Relaxed structures: P63/mmc Cr2AlC(0001) on Pm-3m ScAl3(111)

4 cells of Cr2AlC(0001) on 1 of ScAl3(111), with [2-1-10] along [10-1]; the film is strained by +2.1% and +2.1% in the plane and −1.8% along its normal. The learned potential PET-MAD placed the film on the substrate, for up to three pairs of terminations. DFT then relaxed up to 6 Å on each side of the interface, with the rest of the substrate held and the rest of the film rigid, and the same atoms of each slab alone.

The strained slab of P63/mmc Cr2AlC(0001) alone (8 Al, 8 C and 16 Cr atoms), relaxed in r2SCAN+rVV10:
32
Lattice="5.7692 0 0 -2.8846 4.9963 0 0 0 24" pbc="T T F"
Cr 0.003 1.658 6.802
Cr 2.888 1.658 6.802
Cr -1.439 4.156 6.802
Cr 1.446 4.156 6.802
C 1.446 0.825 7.783
C 4.33 0.825 7.784
C 0.003 3.323 7.784
C 2.888 3.324 7.783
Cr 1.443 2.492 8.852
Cr 4.328 2.492 8.852
Cr 0.001 4.99 8.852
Cr 2.886 4.99 8.852
Al 0.003 1.656 10.919
Al 2.888 1.656 10.919
Al -1.439 4.154 10.919
Al 1.446 4.154 10.919
Cr 1.445 2.487 12.979
Cr 4.33 2.487 12.979
Cr 0.003 4.986 12.979
Cr 2.888 4.986 12.979
C 1.444 0.823 14.039
C 4.329 0.823 14.039
C 0.002 3.321 14.039
C 2.886 3.321 14.039
Cr 0.002 1.655 15.071
Cr 2.887 1.655 15.071
Cr -1.44 4.153 15.071
Cr 1.444 4.153 15.071
Al 1.441 2.491 17.212
Al 4.325 2.491 17.212
Al -0.002 4.989 17.212
Al 2.883 4.989 17.212

The interface (23 Al, 8 C, 16 Cr and 5 Sc atoms), relaxed in r2SCAN+rVV10:
52
Lattice="5.7692 0 0 -2.8846 4.9963 0 0 0 35.84" pbc="T T F"
Al 1.458 0.847 6.856
Al 4.307 0.847 6.858
Sc -0.005 3.335 6.943
Al 2.882 3.308 6.857
Al 2.882 0.013 9.257
Sc 5.766 0.001 9.32
Al 1.451 2.494 9.258
Al 4.314 2.494 9.258
Al 0 1.665 11.638
Sc 2.885 1.665 11.638
Al -1.442 4.164 11.638
Al 1.442 4.164 11.638
Al 1.449 0.828 13.989
Al 4.332 0.827 13.988
Sc 0.007 3.325 14.019
Al 2.89 3.324 13.989
Sc -2.876 4.986 16.299
Al -1.431 2.491 16.413
Al 1.456 2.485 16.411
Al 0.007 4.983 16.414
Al 0.001 1.678 18.718
Al 2.88 1.659 18.739
Al -1.415 4.139 18.718
Al 1.425 4.143 18.718
Cr 1.435 2.493 20.738
Cr 4.331 2.49 20.739
Cr 0.001 4.982 20.739
Cr 2.887 4.986 20.713
C 1.443 0.825 21.774
C 4.324 0.824 21.775
C -0.002 3.322 21.784
C 2.883 3.319 21.774
Cr -0.003 1.651 22.818
Cr 2.882 1.657 22.82
Cr -1.45 4.158 22.818
Cr 1.444 4.158 22.818
Al 1.439 2.49 24.888
Al 4.324 2.49 24.888
Al -0.003 4.988 24.888
Al 2.881 4.988 24.888
Cr 0.001 1.659 26.962
Cr 2.886 1.659 26.962
Cr -1.441 4.157 26.962
Cr 1.444 4.157 26.962
C 1.441 0.825 28.038
C 4.326 0.825 28.038
C -0.001 3.324 28.038
C 2.883 3.324 28.038
Cr 1.442 2.489 29.003
Cr 4.326 2.489 29.003
Cr -0.001 4.987 29.003
Cr 2.884 4.987 29.003

The strained slab of P63/mmc Cr2AlC(0001) alone (8 Al, 8 C and 16 Cr atoms), relaxed in r2SCAN+rVV10:
32
Lattice="5.7692 0 0 -2.8846 4.9963 0 0 0 24" pbc="T T F"
Al 2.894 1.646 6.896
Al 0.005 1.656 6.896
Al 1.452 4.146 6.897
Al -1.438 4.156 6.897
Cr 1.445 2.48 8.944
Cr 4.329 2.482 8.944
Cr 0.003 4.979 8.945
Cr 2.886 4.98 8.945
C 1.444 0.816 9.99
C 4.329 0.816 9.99
C 0.002 3.314 9.989
C 2.886 3.314 9.989
Cr 0 1.65 11.034
Cr 2.885 1.649 11.034
Cr -1.442 4.148 11.034
Cr 1.443 4.147 11.034
Al 1.442 2.482 13.095
Al 4.327 2.482 13.095
Al 0 4.98 13.095
Al 2.884 4.98 13.095
Cr 0.004 1.651 15.17
Cr 2.889 1.651 15.17
Cr -1.438 4.149 15.17
Cr 1.447 4.149 15.17
C 1.444 0.818 16.245
C 4.329 0.818 16.245
C 0.002 3.316 16.245
C 2.886 3.316 16.245
Cr 1.445 2.482 17.21
Cr 4.329 2.482 17.21
Cr 0.002 4.98 17.21
Cr 2.887 4.98 17.21
